Relaxed structures: AlP/Al0.5625Ga0.4375As on GaAs(001)

Each layer is strained to the substrate's lattice, and an alloy is one quasirandom cell.

A superlattice of the two layers (Al37As24Ga11P24), relaxed in r2SCAN:
96
Lattice="7.9917 0 0 0 7.9917 0 0 0 32.7991" pbc="T T T"
Al 3.997 0.001 0.654
Al 7.991 0.001 0.653
Al 3.997 3.995 0.655
Al 7.991 3.995 0.654
P 1.998 0 1.972
P 1.998 3.996 1.972
P 5.994 3.997 1.974
P 5.994 7.991 1.973
Al 1.998 1.998 3.291
Al 5.994 1.998 3.29
Al 1.998 5.994 3.291
Al 5.994 5.994 3.292
P 0 1.998 4.607
P 3.996 1.998 4.606
P 0 5.994 4.607
P 3.996 5.994 4.607
Al 0 0 5.923
Al 3.996 0 5.923
Al 0 3.996 5.923
Al 3.996 3.996 5.923
P 1.998 0 7.24
P 5.994 0 7.24
P 1.998 3.996 7.24
P 5.994 3.996 7.24
Al 1.998 1.998 8.556
Al 5.994 1.998 8.556
Al 1.998 5.994 8.556
Al 5.994 5.994 8.556
P 0 1.998 9.873
P 3.996 1.998 9.872
P 0 5.994 9.873
P 3.996 5.994 9.872
Al 0 0 11.19
Al 3.996 0 11.188
Al 0 3.996 11.189
Al 3.996 3.996 11.189
P 1.999 0 12.506
P 5.992 0 12.506
P 1.998 3.996 12.505
P 5.993 3.995 12.504
Al 1.999 1.999 13.822
Al 5.993 1.999 13.821
Al 1.999 5.993 13.821
Al 5.993 5.993 13.82
P 0 1.997 15.138
P 3.996 1.998 15.137
P 3.997 5.994 15.136
P 7.99 5.995 15.136
Al 0.001 3.998 16.451
Ga 3.996 3.997 16.46
Al 0.001 7.99 16.458
Al 3.995 7.99 16.459
As 1.998 0.003 17.871
As 5.994 0 17.87
As 1.994 3.993 17.87
As 5.998 3.995 17.87
Al 2 2 19.287
Ga 5.992 1.999 19.289
Ga 1.999 5.991 19.284
Ga 5.992 5.991 19.286
As 0.002 1.996 20.703
As 3.995 1.995 20.705
As 0 5.996 20.703
As 3.996 5.997 20.704
Al 3.997 0 22.123
Al 7.99 0 22.123
Ga 3.997 3.997 22.116
Ga 7.99 3.998 22.116
As 1.999 0.001 23.537
As 5.993 0.001 23.538
As 1.998 3.995 23.537
As 5.994 3.992 23.537
Al 1.997 5.993 24.95
Al 1.998 1.999 24.954
Al 5.994 1.997 24.958
Ga 5.993 5.99 24.953
As 0.001 1.998 26.372
As 3.995 1.997 26.372
As 0.001 5.994 26.371
As 3.993 5.996 26.371
Al 3.997 -0.001 27.792
Al 0 3.998 27.785
Ga 3.997 3.998 27.791
Al 0 7.991 27.789
As 1.998 0.002 29.202
As 5.994 0 29.203
As 1.995 3.995 29.204
As 5.997 3.996 29.205
Al 2 1.998 30.622
Ga 5.993 1.998 30.626
Ga 1.999 5.994 30.622
Ga 5.992 5.994 30.624
As 0.004 1.999 32.039
As 3.993 1.998 32.041
As 0 5.993 32.041
As 3.996 5.994 32.042
